Relaxed crystal structures

CoRuP (F-43m), relaxed in LDA:
{"group": "F-43m", "cell": {"a": 5.273}, "sites": [["P", "4a", 0, 0, 0], ["Ru", "4c", 0.25, 0.25, 0.25], ["Co", "4d", 0.75, 0.75, 0.75]]}

CrRuP (Pnma), relaxed in LDA:
{"group": "Pnma", "cell": {"a": 5.919, "b": 3.688, "c": 6.761}, "sites": [["Cr", "4c", 0.0245, 0.25, 0.6704], ["Ru", "4c", 0.1471, 0.25, 0.0651], ["P", "4c", 0.757, 0.25, 0.1185]]}

MnRu3P2 (Pmn21), relaxed in LDA:
{"group": "Pmn2_1", "cell": {"a": 3.752, "b": 5.791, "c": 6.651}, "sites": [["Mn", "2a", 0, 0.8837, 0.072], ["Ru", "2a", 0, 0.3991, 0.4303], ["Ru", "2a", 0, 0.7983, 0.6651], ["Ru", "2a", 0, 0.2462, 0.8385], ["P", "2a", 0, 0.5052, 0.1093], ["P", "2a", 0, 0.0138, 0.3796]]}

CrCoRu2P2 (Pmn21), relaxed in LDA:
{"group": "Pmn2_1", "cell": {"a": 3.708, "b": 5.647, "c": 6.546}, "sites": [["Co", "2a", 0, 0.8964, 0.067], ["Cr", "2a", 0, 0.3806, 0.4338], ["Ru", "2a", 0, 0.7631, 0.673], ["Ru", "2a", 0, 0.2888, 0.8262], ["P", "2a", 0, 0.5193, 0.1192], ["P", "2a", 0, -0.0011, 0.3841]]}

CoRuP (Pnma), relaxed in LDA:
{"group": "Pnma", "cell": {"a": 5.473, "b": 3.641, "c": 6.651}, "sites": [["Ru", "4c", 0.027, 0.25, 0.6769], ["Co", "4c", 0.1459, 0.25, 0.068], ["P", "4c", 0.7582, 0.25, 0.1178]]}
